Relaxed surfaces of Ba2YAlO5 (P21/m)

Miller indices refer to the conventional cell with roughly a = 7.2 Å, b = 6.0 Å, c = 7.5 Å, beta = 117.4°. A slab's termination, or an adsorbate's site, needn't be the most stable one. Unless it was free, the lattice is the bulk crystal's, which may come from another functional.

A (10-1) slab (4 Al, 8 Ba, 20 O and 4 Y atoms), relaxed in r2SCAN with the first 14 atoms held:
36
Lattice="6.0452 0 0 0 7.6357 0 0 0 28.3223" pbc="T T F"
Al 4.534 7.491 12.089
Ba 1.511 1.831 12.565
Y 4.534 3.814 12.6
O 4.534 1.495 12.741
Ba 1.511 5.676 12.894
O 4.534 6.133 13.206
O 0 3.648 14.161
O 3.023 3.648 14.161
O 1.511 1.163 15.116
Ba 4.534 1.62 15.428
O 1.511 5.801 15.581
Y 1.511 3.482 15.722
Ba 4.534 5.465 15.757
Al 1.511 7.441 16.233
O 3.667 7.58 8.464
O 1.371 5.302 9.048
Ba 4.686 5.552 9.285
O 1.366 2.109 9.367
Y 1.783 7.49 9.439
Ba 4.667 1.856 9.573
Al 1.536 3.793 9.959
O 3.094 3.829 10.842
O 5.858 7.409 10.892
O 0.212 3.883 11.164
O 2.943 7.407 11.262
O 5.966 7.525 17.06
O 3.235 3.413 17.159
O 2.835 7.522 17.43
O 0.071 3.467 17.48
Al 4.558 3.503 18.363
Ba 1.645 5.44 18.75
Y 4.806 7.441 18.884
Ba 1.663 1.744 19.038
O 4.388 5.187 18.955
O 4.393 1.994 19.275
O 0.645 7.352 19.859

A (10-1) slab (4 Al, 8 Ba, 20 O and 4 Y atoms), relaxed in r2SCAN with the first 13 atoms held:
36
Lattice="6.0452 0 0 0 7.6357 0 0 0 27.3669" pbc="T T F"
Al 4.534 7.491 12.089
Ba 1.511 1.831 12.565
Y 4.534 3.814 12.6
O 4.534 1.495 12.741
Ba 1.511 5.676 12.894
O 4.534 6.133 13.206
O 0 3.648 14.161
O 3.023 3.648 14.161
O 1.511 1.163 15.116
Ba 4.534 1.62 15.428
O 1.511 5.801 15.581
Y 1.511 3.482 15.722
Ba 4.534 5.465 15.757
O 3.783 7.622 8.154
O 5.285 7.622 8.154
O 1.511 5.31 9.078
Ba 4.534 5.527 9.291
O 1.511 2.111 9.42
Y 1.511 7.501 9.415
Ba 4.534 1.876 9.625
Al 1.511 3.801 9.985
O 0.071 3.869 11.034
O 2.952 3.869 11.034
O 3.065 7.412 11.054
O 6.003 7.412 11.054
Al 1.511 7.455 16.236
O 3.088 3.414 17.307
O 5.98 3.414 17.307
O 0.046 7.516 17.265
O 2.977 7.516 17.265
Al 4.534 3.5 18.35
Ba 1.511 5.426 18.6
Y 4.534 7.453 18.841
O 4.534 5.215 18.855
Ba 1.511 1.855 19.279
O 4.534 1.996 19.28

A (101) slab (6 Al, 12 Ba, 30 O and 6 Y atoms), relaxed in r2SCAN:
54
Lattice="6.0452 0 0 0 12.5269 0 0 0 27.3461" pbc="T T F"
Ba 1.511 10.625 8.102
O 4.534 11.077 8.167
Ba 4.534 0.958 8.437
O 1.511 0.359 8.982
O 3.033 2.784 9.654
O 6.035 2.784 9.654
Al 4.534 10.275 9.745
Y 4.534 4.568 9.849
Al 1.511 1.886 9.89
O 0.014 9.345 9.903
O 3.009 9.345 9.903
O 0 6.086 9.979
O 3.022 6.086 9.979
Y 1.511 7.592 10.154
O 4.534 11.494 11.079
O 1.511 1.569 11.637
Ba 1.511 11.338 11.595
Ba 1.511 4.501 11.656
Ba 4.534 7.481 11.748
Ba 4.534 1.565 11.943
O 4.534 4.629 12.051
O 1.511 7.124 12.344
O 0.075 9.366 13.384
O 2.947 9.366 13.384
Y 4.534 10.937 13.434
Al 1.511 8.366 13.584
O 0 0 13.673
O 3.023 0 13.673
Al 4.534 4.161 13.762
Y 1.511 1.59 13.912
O 3.098 3.161 13.962
O 5.97 3.161 13.962
O 4.534 5.403 15.002
O 1.511 7.898 15.295
Ba 1.511 10.962 15.403
Ba 1.511 5.045 15.598
Ba 4.534 8.026 15.69
O 4.534 10.958 15.709
Ba 4.534 1.189 15.751
O 1.511 1.033 16.267
Y 4.534 4.935 17.192
O 3.037 3.182 17.443
O 6.031 3.182 17.443
O 0 6.441 17.367
O 3.023 6.441 17.367
Y 1.511 7.959 17.497
Al 4.534 10.641 17.456
Al 1.511 2.252 17.601
O 0.01 9.743 17.692
O 3.012 9.743 17.692
O 4.534 12.168 18.364
Ba 1.511 11.569 18.909
O 1.511 1.45 19.179
Ba 4.534 1.902 19.244

A (001) slab (4 Al, 8 Ba, 20 O and 4 Y atoms), relaxed in r2SCAN with the first 14 atoms held:
36
Lattice="6.0452 0 0 0 7.4232 0 0 0 28.6808" pbc="T T F"
Al 4.534 0.29 12.212
O 4.534 1.961 12.758
O 3.096 6.892 12.849
O 5.972 6.892 12.849
Ba 1.511 1.944 13.311
Y 1.511 5.508 13.642
O 0 4.102 14.34
O 3.023 4.102 14.34
Y 4.534 2.696 15.039
Ba 4.534 6.26 15.37
O 0.074 1.312 15.832
O 2.949 1.312 15.832
O 1.511 6.243 15.923
Al 1.511 0.491 16.469
O 4.265 0.101 7.604
Y 4.477 5.863 8.733
Ba 4.251 2.041 8.906
O 5.991 4.394 9.398
O 2.829 4.663 9.39
O 1.739 2.021 10.093
Al 1.458 3.754 10.085
Ba 1.482 6.962 10.434
O 4.575 7.268 10.473
O 1.422 4.337 11.761
Ba 4.548 4.422 11.965
Ba 1.525 3.782 16.715
O 4.445 3.867 16.92
O 1.552 0.936 18.208
Ba 4.504 1.241 18.247
Al 4.481 4.45 18.595
O 4.762 6.182 18.587
O 5.852 3.541 19.291
O 2.968 3.809 19.283
Ba 1.228 6.163 19.774
Y 1.454 2.34 19.948
O 1.243 0.679 21.077

A (100) slab (4 Al, 8 Ba, 20 O and 4 Y atoms), relaxed in r2SCAN with the first 14 atoms held:
36
Lattice="6.0452 0 0 0 7.2464 0 0 0 28.9951" pbc="T T F"
Al 1.511 7.102 12.263
O 0.074 0.798 12.702
O 2.949 0.798 12.702
O 1.511 5.713 13.352
Y 4.534 2.137 13.568
Ba 4.534 5.696 13.731
O 0 3.402 14.498
O 3.023 3.402 14.498
Ba 1.511 1.109 15.264
Y 1.511 4.668 15.427
O 4.534 1.091 15.643
O 3.096 6.007 16.293
O 5.972 6.007 16.293
Al 4.534 6.949 16.732
O 1.622 0.065 7.573
Ba 1.809 5.151 8.415
Y 1.535 1.413 9.062
O 4.187 5.222 9.467
O 0.055 2.9 9.632
O 3.254 2.498 9.708
Al 4.559 3.648 10.125
Ba 4.56 0.227 10.396
O 1.45 6.941 10.502
O 4.616 3.709 11.908
Ba 1.493 3.394 12.094
Ba 4.516 3.41 16.901
O 1.593 3.096 17.088
O 4.472 7.11 18.493
Ba 1.537 6.578 18.599
Al 1.537 3.157 18.87
O 0.232 4.307 19.287
O 3.077 3.904 19.364
O 1.165 1.583 19.528
Y 4.558 5.391 19.933
Ba 4.831 1.654 20.58
O 4.644 6.74 21.422
